Relaxed crystal structures

Ca2Pd2Te (R-3m), relaxed in r2SCAN:
{"group": "R-3m", "cell": {"a": 4.386, "c": 23.076}, "sites": [["Te", "3a", 0, 0, 0], ["Ca", "6c", 0, 0, 0.4153], ["Pd", "6c", 0, 0, 0.1662]]}

Ca2PdTe (Cmcm), relaxed in r2SCAN:
{"group": "Cmcm", "cell": {"a": 4.245, "b": 23.688, "c": 4.494}, "sites": [["Ca", "4c", 0, 0.0588, 0.25], ["Ca", "4c", 0, 0.3272, 0.25], ["Pd", "4c", 0, 0.4666, 0.25], ["Te", "4c", 0, 0.1881, 0.25]]}

Ca2PdAs (Cmcm), relaxed in r2SCAN:
{"group": "Cmcm", "cell": {"a": 3.855, "b": 24.296, "c": 4.52}, "sites": [["Ca", "4c", 0, 0.0644, 0.25], ["Ca", "4c", 0, 0.3059, 0.25], ["Pd", "4c", 0, 0.472, 0.25], ["As", "4c", 0, 0.1816, 0.25]]}

Ca2PdAs (Amm2), relaxed in r2SCAN:
{"group": "Amm2", "cell": {"a": 4.397, "b": 4.182, "c": 10.471}, "sites": [["Ca", "2a", 0, 0, 0.14], ["As", "2a", 0, 0, 0.433], ["Ca", "2b", 0.5, 0, 0.8624], ["Pd", "2b", 0.5, 0, 0.5666]]}

Ca5Pd3Te2 (Cmcm), relaxed in r2SCAN:
{"group": "Cmcm", "cell": {"a": 4.244, "b": 57.377, "c": 4.478}, "sites": [["Ca", "4c", 0, 0.0252, 0.25], ["Pd", "4c", 0, 0.487, 0.25], ["Ca", "4c", 0, 0.6141, 0.25], ["Pd", "4c", 0, 0.0768, 0.25], ["Ca", "4c", 0, 0.4352, 0.25], ["Pd", "4c", 0, 0.8965, 0.25], ["Te", "4c", 0, 0.6674, 0.25], ["Ca", "4c", 0, 0.7232, 0.25], ["Te", "4c", 0, 0.7791, 0.25], ["Ca", "4c", 0, 0.8374, 0.25]]}

YPdGe (Pmmn), relaxed in r2SCAN:
{"group": "Pmmn", "origin": 2, "cell": {"a": 4.394, "b": 14.031, "c": 7.568}, "sites": [["Y", "2a", 0.25, 0.25, 0.2024], ["Y", "2b", 0.25, 0.75, 0.2104], ["Y", "4e", 0.25, 0.0015, 0.2843], ["Pd", "4e", 0.25, 0.1418, 0.5755], ["Pd", "4e", 0.25, 0.5963, 0.9182], ["Ge", "4e", 0.25, 0.1059, 0.9074], ["Ge", "4e", 0.25, 0.6531, 0.5907]]}
